Relaxed structures from a DFT study of the reaction N-H* + Ti(NMe2)4 → N-Ti(NMe2)3* + HNMe2 (first ligand exchange) on β-Si3N4(0001) with 6.0 NH2 and 6.0 NH per nm²

They can include metastable forms and reference structures, such as a clean host or a free molecule. Learned potentials proposed many of the starting structures, and made any amorphous part.

A slab (C6H62N72Si45Ti), relaxed in r2SCAN+rVV10 with the first 60 atoms held:
186
Lattice="13.1581 0 0 -6.5791 11.3953 0 0 0 27.5" pbc="T T F"
H 10.907 0.976 6
H 6.859 1.361 6
H 1.971 1.461 6
H 4.328 4.775 6
H 0.28 5.159 6
H 8.55 5.26 6
H -2.251 8.573 6
H 6.859 8.958 6
H 1.971 9.058 6
H 4.546 1.866 6.36
H -0.657 2.727 6.36
H 9.269 3.005 6.359
H -2.033 5.664 6.36
H 5.922 6.525 6.36
H 2.689 6.803 6.359
H 4.546 9.463 6.36
H -0.657 10.323 6.36
H -3.89 10.602 6.359
N 8.772 0 7.197
Si 10.487 0.212 7.197
Si 7.731 1.379 7.197
Si 1.52 2.207 7.197
N -0.203 2.392 7.197
N 4.609 2.426 7.197
N 8.752 2.779 7.197
N 2.193 3.798 7.197
Si 3.908 4.011 7.197
Si 1.152 5.177 7.197
Si 8.099 6.006 7.197
N -1.97 6.225 7.197
N 6.376 6.191 7.197
N 2.173 6.577 7.197
N -4.386 7.597 7.197
Si -2.672 7.809 7.197
Si 7.731 8.975 7.197
Si 1.52 9.804 7.197
N -0.203 9.989 7.197
N 4.609 10.023 7.197
N -4.406 10.375 7.197
N 4.386 0 8.649
N 10.985 1.02 8.649
N 1.97 1.372 8.649
N 6.783 1.406 8.649
Si 5.059 1.591 8.649
Si -1.152 2.42 8.649
Si 9.251 3.586 8.649
N -2.193 3.799 8.649
N 4.406 4.818 8.649
N 0.203 5.205 8.649
N 8.549 5.171 8.649
Si -1.52 5.389 8.649
Si 5.427 6.218 8.649
Si 2.672 7.384 8.649
N 4.386 7.597 8.649
N -2.173 8.617 8.649
N 1.97 8.969 8.649
N 6.782 9.003 8.649
Si 5.059 9.188 8.649
Si -1.152 10.017 8.649
Si -3.908 11.183 8.649
Si 10.492 0.199 10.1
Si 7.74 1.387 10.101
Si 1.505 2.209 10.101
N -0.22 2.393 10.095
N 4.618 2.414 10.094
N 8.762 2.791 10.095
N 2.192 3.8 10.131
Si 3.914 3.998 10.101
Si 1.159 5.191 10.102
Si 8.085 6.006 10.102
N -1.962 6.21 10.096
N 6.36 6.191 10.095
N 2.181 6.592 10.096
N -4.386 7.597 10.13
Si -2.665 7.797 10.099
Si 7.738 8.987 10.1
Si 1.507 9.8 10.112
N -0.217 9.987 10.092
N 4.615 10.007 10.096
N -4.4 10.388 10.091
N 2.194 11.391 10.13
N -2.167 8.602 11.55
Si -3.909 11.201 11.548
N 4.387 0.002 11.638
N 10.991 0.999 11.554
N 1.954 1.377 11.552
N 6.799 1.418 11.552
Si 5.082 1.585 11.552
Si -1.165 2.406 11.558
Si 9.242 3.6 11.559
N 4.414 4.797 11.556
N 0.215 5.221 11.558
N 8.528 5.175 11.558
Si -1.506 5.387 11.561
Si 5.415 6.205 11.555
Si 2.665 7.402 11.558
N 1.94 8.968 11.577
N 6.792 9.016 11.555
Si 5.072 9.182 11.557
Si -1.162 10.009 11.551
N 10.963 3.798 11.656
N 4.385 7.595 11.651
N -0.152 2.42 12.935
N 4.576 2.445 12.938
N 8.741 2.727 12.941
N 6.417 6.221 12.941
N -2.019 6.258 12.943
N 2.199 6.501 12.94
N -0.168 10.038 12.936
N 4.56 10.046 12.943
N -4.4 10.326 12.927
Si 10.47 0.225 13.017
Si 7.721 1.357 13.022
Si 1.541 2.202 13.018
Si 3.905 4.01 13.014
Si 1.15 5.148 13.015
Si 8.113 6.008 13.02
Si -2.691 7.831 13.009
Si 7.727 8.969 13.01
Si 1.524 9.799 13.062
N 2.201 3.79 13.18
N 8.766 7.598 13.178
N 2.192 11.39 13.179
H 4.176 1.812 13.628
H 9.499 2.683 13.623
H -0.494 3.086 13.626
H -2.443 5.626 13.622
H 2.989 6.395 13.579
H 6.078 6.898 13.623
H 4.178 9.418 13.648
H -3.641 10.27 13.606
H -0.501 10.745 13.592
H 1.849 7.933 14.296
N 10.918 1.141 14.406
N 6.739 1.254 14.431
N 2.101 1.371 14.427
N 4.344 4.911 14.427
N 0.149 5.086 14.423
N 8.673 5.18 14.43
N -2.269 8.775 14.393
N 6.748 8.929 14.436
H -0.515 5.842 14.528
N 1.944 8.937 14.491
H -1.302 9.057 14.468
H 1.795 0.417 14.553
H 11.896 1.334 14.565
H 8.364 4.228 14.565
H 5.326 5.109 14.557
H 6.09 9.686 14.565
H 6.092 1.985 14.676
H 7.166 0.796 15.225
H 10.433 0.893 15.253
H 2.019 1.903 15.282
H 3.921 4.568 15.279
H 0.671 4.948 15.278
H 8.611 5.716 15.284
H -2.644 8.448 15.272
H 7.288 8.772 15.276
H 3.762 7.132 15.762
H 5.399 7.698 16.043
H -0.493 8.017 16.003
Ti 2.122 9.192 16.406
C 4.419 7.567 16.518
H 8.624 1.519 16.775
H -0.408 6.461 16.827
H 9.952 0.368 17.024
C -0.239 7.541 16.95
N 3.882 8.818 17.019
N 1.465 10.886 17.047
H 6.268 0.628 17.228
C 8.925 0.607 17.314
H 4.521 6.83 17.331
N 1.13 7.826 17.31
H -0.522 10.273 17.335
C 0.145 11.095 17.603
H -0.949 7.891 17.718
H 5.682 9.709 17.672
C 4.696 9.401 18.054
H 1.506 5.978 18.261
H 8.945 0.853 18.387
C 1.546 7.061 18.463
H 4.213 10.277 18.488
H 0.174 11.167 18.701
H 2.564 7.319 18.75
H 4.878 8.682 18.868
H 0.889 7.248 19.326

A slab (C6H62N72Si45Ti), relaxed in r2SCAN+rVV10 with the first 60 atoms held:
186
Lattice="13.1581 0 0 -6.5791 11.3953 0 0 0 27.5" pbc="T T F"
H 10.907 0.976 6
H 6.859 1.361 6
H 1.971 1.461 6
H 4.328 4.775 6
H 0.28 5.159 6
H 8.55 5.26 6
H -2.251 8.573 6
H 6.859 8.958 6
H 1.971 9.058 6
H 4.546 1.866 6.36
H -0.657 2.727 6.36
H 9.269 3.005 6.359
H -2.033 5.664 6.36
H 5.922 6.525 6.36
H 2.689 6.803 6.359
H 4.546 9.463 6.36
H -0.657 10.323 6.36
H -3.89 10.602 6.359
N 8.772 0 7.197
Si 10.487 0.212 7.197
Si 7.731 1.379 7.197
Si 1.52 2.207 7.197
N -0.203 2.392 7.197
N 4.609 2.426 7.197
N 8.752 2.779 7.197
N 2.193 3.798 7.197
Si 3.908 4.011 7.197
Si 1.152 5.177 7.197
Si 8.099 6.006 7.197
N -1.97 6.225 7.197
N 6.376 6.191 7.197
N 2.173 6.577 7.197
N -4.386 7.597 7.197
Si -2.672 7.809 7.197
Si 7.731 8.975 7.197
Si 1.52 9.804 7.197
N -0.203 9.989 7.197
N 4.609 10.023 7.197
N -4.406 10.375 7.197
N 4.386 0 8.649
N 10.985 1.02 8.649
N 1.97 1.372 8.649
N 6.783 1.406 8.649
Si 5.059 1.591 8.649
Si -1.152 2.42 8.649
Si 9.251 3.586 8.649
N -2.193 3.799 8.649
N 4.406 4.818 8.649
N 0.203 5.205 8.649
N 8.549 5.171 8.649
Si -1.52 5.389 8.649
Si 5.427 6.218 8.649
Si 2.672 7.384 8.649
N 4.386 7.597 8.649
N -2.173 8.617 8.649
N 1.97 8.969 8.649
N 6.782 9.003 8.649
Si 5.059 9.188 8.649
Si -1.152 10.017 8.649
Si -3.908 11.183 8.649
N 8.774 0 10.129
Si 10.496 0.202 10.111
Si 7.74 1.39 10.1
Si 1.503 2.208 10.102
N -0.222 2.39 10.098
N 4.617 2.414 10.094
N 8.763 2.792 10.097
N 2.192 3.798 10.132
Si 3.914 3.999 10.102
Si 1.16 5.189 10.099
Si 8.086 6.005 10.102
N -1.962 6.21 10.095
N 6.362 6.187 10.094
N 2.183 6.588 10.092
N -4.386 7.596 10.13
Si -2.665 7.797 10.101
Si 7.739 8.987 10.101
Si 1.506 9.806 10.1
N -0.219 9.99 10.092
N 4.619 10.011 10.095
N -4.4 10.39 10.094
Si 2.674 7.401 11.548
Si -1.169 10.011 11.549
N 4.383 0.006 11.64
N 10.993 0.992 11.578
N 1.947 1.379 11.559
N 6.797 1.423 11.552
Si 5.078 1.59 11.555
Si -1.166 2.4 11.562
Si 9.248 3.598 11.56
N 4.414 4.798 11.557
N 0.218 5.222 11.555
N 8.531 5.172 11.559
Si -1.503 5.385 11.556
Si 5.418 6.205 11.555
N 4.391 7.595 11.639
N -2.169 8.601 11.553
N 1.949 8.968 11.551
N 6.797 9.017 11.556
Si 5.077 9.182 11.555
Si -3.912 11.203 11.553
N -2.191 3.796 11.654
N -0.156 2.436 12.947
N 4.569 2.453 12.94
N 8.756 2.716 12.943
N 6.423 6.222 12.939
N -2.021 6.251 12.935
N 2.195 6.523 12.93
N -0.168 10.03 12.925
N 4.554 10.031 12.938
N -4.399 10.324 12.934
Si 7.723 1.351 13.015
Si 1.542 2.214 13.023
Si 3.904 4.024 13.022
Si 1.156 5.171 13.01
Si 8.117 6.01 13.019
Si -2.681 7.827 13.017
Si 7.729 8.965 13.016
Si 1.524 9.805 13.007
Si 10.476 0.211 13.058
N 2.197 3.803 13.188
N -4.385 7.598 13.184
N 2.19 11.385 13.169
H 4.166 1.818 13.628
H 9.496 2.695 13.642
H -0.483 3.147 13.601
H -2.434 5.619 13.62
H 2.951 6.476 13.612
H 6.081 6.9 13.62
H 4.187 9.392 13.639
H -3.645 10.285 13.619
H -0.496 10.717 13.605
N 6.735 1.248 14.426
H 11.977 1.265 14.357
N 2.098 1.376 14.428
N 4.344 4.927 14.43
N 0.152 5.137 14.415
N 8.67 5.17 14.43
N -2.24 8.728 14.424
N 6.741 8.911 14.433
N 2.008 8.956 14.436
N 10.996 0.992 14.507
H -0.518 5.888 14.508
H 1.697 7.994 14.491
H 1.781 0.426 14.565
H 6.091 2.003 14.611
H 8.326 4.229 14.56
H 5.325 5.13 14.564
H -1.263 8.951 14.552
H 6.109 9.685 14.591
H 7.301 1.023 15.236
H 2.054 1.908 15.285
H 3.914 4.602 15.285
H 0.664 4.994 15.274
H 8.599 5.707 15.284
H -2.669 8.413 15.283
H 7.262 8.7 15.274
H 1.734 9.463 15.27
H -0.176 2.817 15.85
H 3.755 9.403 15.933
Ti 10.746 0.838 16.425
H 5.228 8.655 16.533
H 8.969 3.015 16.668
H 7.332 2.367 16.82
C 4.414 9.34 16.802
C -0.396 3.021 16.897
N 8.892 0.933 16.97
H -0.638 4.091 16.98
C 8.363 2.268 17.188
N 4.91 10.643 17.192
H 0.497 11.285 17.266
N 11.671 2.204 17.362
H 0.518 2.841 17.488
H 1.973 10.335 17.522
H 3.848 8.867 17.621
C 1.529 11.323 17.649
H 6.777 9.941 17.873
C 5.917 10.534 18.222
H 8.347 2.529 18.258
H 12.861 0.123 18.515
H 8.039 0.124 18.732
C 11.329 2.473 18.742
H 10.985 3.508 18.879
H 10.538 1.802 19.083
H 5.524 10.028 19.117
H -0.96 2.327 19.4

A slab (C6H62N72Si45Ti), relaxed in r2SCAN+rVV10 with the first 60 atoms held:
186
Lattice="13.1581 0 0 -6.5791 11.3953 0 0 0 27.5" pbc="T T F"
H 10.907 0.976 6
H 6.859 1.361 6
H 1.971 1.461 6
H 4.328 4.775 6
H 0.28 5.159 6
H 8.55 5.26 6
H -2.251 8.573 6
H 6.859 8.958 6
H 1.971 9.058 6
H 4.546 1.866 6.36
H -0.657 2.727 6.36
H 9.268 3.005 6.359
H -2.033 5.664 6.36
H 5.922 6.525 6.36
H 2.69 6.803 6.359
H 4.546 9.463 6.36
H -0.657 10.323 6.36
H -3.89 10.602 6.359
N 8.772 0 7.197
Si 10.487 0.212 7.197
Si 7.731 1.378 7.197
Si 1.52 2.207 7.197
N -0.203 2.392 7.197
N 4.609 2.426 7.197
N 8.752 2.779 7.197
N 2.193 3.798 7.197
Si 3.908 4.011 7.197
Si 1.152 5.177 7.197
Si 8.099 6.006 7.197
N -1.97 6.225 7.197
N 6.376 6.19 7.197
N 2.173 6.577 7.197
N -4.386 7.597 7.197
Si -2.672 7.809 7.197
Si 7.731 8.975 7.197
Si 1.52 9.804 7.197
N -0.203 9.989 7.197
N 4.609 10.023 7.197
N -4.406 10.375 7.197
N 4.386 0 8.649
N 10.985 1.02 8.649
N 1.97 1.372 8.649
N 6.782 1.406 8.649
Si 5.059 1.591 8.649
Si -1.152 2.42 8.649
Si 9.251 3.586 8.649
N -2.193 3.798 8.649
N 4.406 4.818 8.649
N 0.203 5.205 8.649
N 8.549 5.171 8.649
Si -1.52 5.39 8.649
Si 5.427 6.218 8.649
Si 2.672 7.384 8.649
N 4.386 7.597 8.649
N -2.173 8.617 8.649
N 1.97 8.969 8.649
N 6.782 9.003 8.649
Si 5.059 9.188 8.649
Si -1.152 10.017 8.649
Si -3.908 11.183 8.649
Si 10.492 0.2 10.101
Si 7.739 1.39 10.101
Si 1.506 2.209 10.102
N -0.218 2.392 10.094
N 4.615 2.413 10.093
N 8.762 2.791 10.093
N 2.193 3.8 10.132
Si 3.914 3.998 10.101
Si 1.16 5.191 10.104
Si 8.085 6.006 10.102
N -1.961 6.211 10.095
N 6.359 6.191 10.095
N 2.181 6.595 10.1
N -4.387 7.597 10.131
Si -2.666 7.796 10.1
Si 7.736 8.987 10.101
Si 1.506 9.803 10.111
N -0.219 9.987 10.092
N 4.615 10.008 10.097
N -4.402 10.39 10.094
N 2.193 11.394 10.13
Si -1.169 10.007 11.547
N 4.381 0.001 11.638
N 10.994 0.999 11.554
N 1.949 1.377 11.558
N 6.794 1.428 11.554
Si 5.076 1.585 11.552
Si -1.161 2.405 11.556
Si 9.251 3.602 11.553
N -2.189 3.796 11.643
N 4.412 4.799 11.556
N 0.221 5.222 11.561
N 8.533 5.174 11.554
Si -1.5 5.382 11.554
Si 5.415 6.206 11.556
Si 2.662 7.406 11.565
N -2.169 8.597 11.553
N 1.943 8.976 11.578
N 6.792 9.018 11.556
Si 5.071 9.182 11.559
Si -3.915 11.2 11.554
N 4.383 7.596 11.655
N -0.156 2.424 12.938
N 4.557 2.443 12.933
N 8.761 2.73 12.935
N -2.017 6.243 12.934
N 6.425 6.221 12.934
N -0.173 10.041 12.925
N 4.548 10.046 12.941
N -4.4 10.318 12.937
Si 10.47 0.233 13.018
Si 7.726 1.373 13.016
Si 1.537 2.21 13.022
Si 3.902 4.017 13.016
Si 1.146 5.161 13.027
Si 8.119 6.003 13.018
N 2.182 6.524 12.953
Si -2.679 7.815 13.012
Si 7.729 8.955 13.013
Si 1.518 9.821 13.051
N 8.768 0.009 13.172
N 2.197 3.799 13.192
N -4.384 7.593 13.181
H 4.148 1.81 13.619
H 9.514 2.676 13.621
H -0.504 3.092 13.625
H -2.428 5.611 13.62
H 2.948 6.458 13.623
H 6.084 6.893 13.62
H 4.168 9.418 13.644
H -3.641 10.273 13.616
H -0.521 10.718 13.601
N 10.902 1.126 14.428
N 6.736 1.315 14.427
N 2.096 1.373 14.43
N 4.377 4.906 14.421
N 0.143 5.094 14.434
N 8.675 5.174 14.428
H 1.668 8.012 14.425
N -2.22 8.703 14.42
N 6.722 8.897 14.42
H 5.366 5.092 14.519
H -1.228 8.862 14.538
N 1.884 9.008 14.529
H 6.083 9.671 14.536
H 1.778 0.421 14.551
H 11.884 1.324 14.558
H 6.074 2.062 14.579
H 8.379 4.218 14.561
H -0.514 5.848 14.571
H 10.499 0.683 15.248
H 7.225 1.06 15.275
H 2.006 1.902 15.287
H 3.986 4.544 15.28
H 0.642 4.883 15.287
H 8.615 5.708 15.283
H -2.635 8.362 15.277
H 7.23 8.72 15.277
H -1.146 10.69 15.67
H 3.623 7.27 15.968
H 2.603 5.914 16.424
H 4.764 9.124 16.359
Ti 1.871 9.471 16.405
H 5.452 10.743 16.522
C -0.999 10.747 16.743
C 3.045 6.852 16.794
C 4.704 10.049 16.938
N 3.374 10.615 16.881
H 5.412 0.395 17.047
N 0.319 10.302 17.127
N 2.009 7.757 17.239
H -1.776 10.139 17.233
H 10.632 1.178 17.294
H 8.902 0.914 17.542
C 9.884 0.45 17.642
H 3.744 6.592 17.604
H 0.73 6.205 17.854
H 5.012 9.82 17.971
C 1.161 7.145 18.232
H 0.335 7.803 18.5
C 0.525 10.453 18.559
H 10.08 0.287 18.715
H 7.054 0.113 18.862
H 1.505 10.069 18.864
H -0.237 9.905 19.131
H 1.717 6.897 19.15

A slab (C6H62N72Si45Ti), relaxed in r2SCAN+rVV10 with the first 60 atoms held:
186
Lattice="13.1581 0 0 -6.5791 11.3953 0 0 0 27.5" pbc="T T F"
H 10.907 0.976 6
H 6.859 1.361 6
H 1.971 1.461 6
H 4.328 4.775 6
H 0.28 5.159 6
H 8.55 5.26 6
H -2.251 8.573 6
H 6.859 8.958 6
H 1.971 9.058 6
H 4.546 1.866 6.36
H -0.657 2.727 6.36
H 9.268 3.005 6.359
H -2.033 5.664 6.36
H 5.922 6.525 6.36
H 2.69 6.803 6.359
H 4.546 9.463 6.36
H -0.657 10.323 6.36
H -3.89 10.602 6.359
N 8.772 0 7.197
Si 10.487 0.212 7.197
Si 7.731 1.378 7.197
Si 1.52 2.207 7.197
N -0.203 2.392 7.197
N 4.609 2.426 7.197
N 8.752 2.779 7.197
N 2.193 3.798 7.197
Si 3.908 4.011 7.197
Si 1.152 5.177 7.197
Si 8.099 6.006 7.197
N -1.97 6.225 7.197
N 6.376 6.19 7.197
N 2.173 6.577 7.197
N -4.386 7.597 7.197
Si -2.672 7.809 7.197
Si 7.731 8.975 7.197
Si 1.52 9.804 7.197
N -0.203 9.989 7.197
N 4.609 10.023 7.197
N -4.406 10.375 7.197
N 4.386 0 8.649
N 10.985 1.02 8.649
N 1.97 1.372 8.649
N 6.782 1.406 8.649
Si 5.059 1.591 8.649
Si -1.152 2.42 8.649
Si 9.251 3.586 8.649
N -2.193 3.798 8.649
N 4.406 4.818 8.649
N 0.203 5.205 8.649
N 8.549 5.171 8.649
Si -1.52 5.39 8.649
Si 5.427 6.218 8.649
Si 2.672 7.384 8.649
N 4.386 7.597 8.649
N -2.173 8.617 8.649
N 1.97 8.969 8.649
N 6.782 9.003 8.649
Si 5.059 9.188 8.649
Si -1.152 10.017 8.649
Si -3.908 11.183 8.649
N 8.775 0.003 10.131
Si 10.496 0.203 10.112
Si 7.739 1.39 10.1
Si 1.505 2.206 10.102
N -0.22 2.391 10.097
N 4.616 2.411 10.095
N 8.763 2.791 10.096
N 2.191 3.797 10.131
Si 3.913 3.997 10.101
Si 1.159 5.189 10.101
Si 8.085 6.006 10.101
N -1.963 6.211 10.095
N 6.361 6.189 10.092
N 2.18 6.59 10.095
N -4.386 7.597 10.131
Si -2.665 7.798 10.102
Si 7.738 8.988 10.1
Si 1.507 9.808 10.101
N -0.219 9.991 10.095
N 4.618 10.012 10.093
N -4.398 10.389 10.097
Si 5.412 6.208 11.55
N 11 0.995 11.576
N 1.949 1.374 11.558
N 6.797 1.421 11.554
Si 5.076 1.587 11.558
Si -1.162 2.406 11.56
Si 9.249 3.6 11.556
N 4.408 4.804 11.552
N 0.217 5.222 11.556
N 8.534 5.172 11.554
Si -1.503 5.386 11.556
Si 2.665 7.407 11.554
N 4.384 7.596 11.641
N -2.167 8.598 11.558
N 1.951 8.977 11.552
N 6.792 9.015 11.551
Si 5.071 9.183 11.552
Si -1.16 10.003 11.559
Si -3.912 11.195 11.561
N -2.19 3.798 11.653
N -2.193 11.393 11.656
N -0.152 2.447 12.945
N 4.558 2.458 12.933
N 8.757 2.723 12.941
N -2.017 6.246 12.941
N 6.416 6.216 12.929
N 2.17 6.539 12.94
N -0.154 10.005 12.943
N 4.551 10.031 12.938
N -4.411 10.315 12.944
Si 7.727 1.358 13.016
Si 1.547 2.22 13.015
Si 3.9 4.033 13.017
Si 1.15 5.175 13.015
Si 8.108 6.004 13.011
Si -2.682 7.82 13.019
Si 7.719 8.947 13.011
Si 1.543 9.805 13.022
Si 10.486 0.218 13.058
N 8.776 0.001 13.181
N 2.195 3.811 13.179
N 8.773 7.59 13.177
H 4.144 1.829 13.621
H 9.489 2.711 13.648
H -0.45 3.192 13.579
H -2.438 5.615 13.622
H 2.918 6.51 13.63
H 6.085 6.899 13.61
H 4.105 9.39 13.595
H -3.648 10.257 13.62
H -0.492 10.684 13.624
H 11.926 1.452 14.311
N 6.707 1.289 14.404
N 2.118 1.387 14.416
N 4.341 4.931 14.428
N 0.146 5.098 14.424
N 8.644 5.179 14.433
N -2.248 8.719 14.43
N 6.695 8.84 14.399
N 2.125 9.007 14.43
H 1.821 0.427 14.518
N 11.014 1.014 14.495
H 6.042 2.035 14.547
H 5.97 9.537 14.484
H 8.32 4.231 14.57
H 5.321 5.136 14.558
H -0.517 5.85 14.556
H -1.269 8.927 14.569
H 1.813 8.082 14.676
H 2.301 9.608 15.225
H 7.172 1.022 15.257
H 1.98 1.9 15.276
H 3.917 4.594 15.281
H 0.65 4.897 15.277
H 8.514 5.729 15.272
H -2.685 8.396 15.283
H 7.174 8.686 15.275
H -1.673 3.579 15.733
H 6.674 10.996 15.805
Ti 10.678 0.987 16.396
H 10.266 4.675 16.36
C 10.904 3.822 16.625
H 0.887 10.484 16.745
C -6.35 11.239 16.859
H 1.215 0.317 16.972
N 2.937 10.977 17.03
H 7.806 0.803 17.053
N 10.127 2.683 17.072
H 2.834 8.869 17.208
N 12.334 0.716 17.319
H 4.458 9.557 17.307
C 1.53 11.179 17.307
H -1.552 4.151 17.408
H 6.845 10.295 17.43
C 3.416 9.725 17.581
H 8.547 3.734 17.999
C 9.326 2.99 18.231
H 1.31 11.036 18.376
H 8.835 2.097 18.62
C -0.561 1.208 18.653
H 0.389 1.763 18.697
H 3.343 9.711 18.679
H 11.8 1.871 18.987
H 9.939 3.415 19.042
H 12.678 0.381 19.376
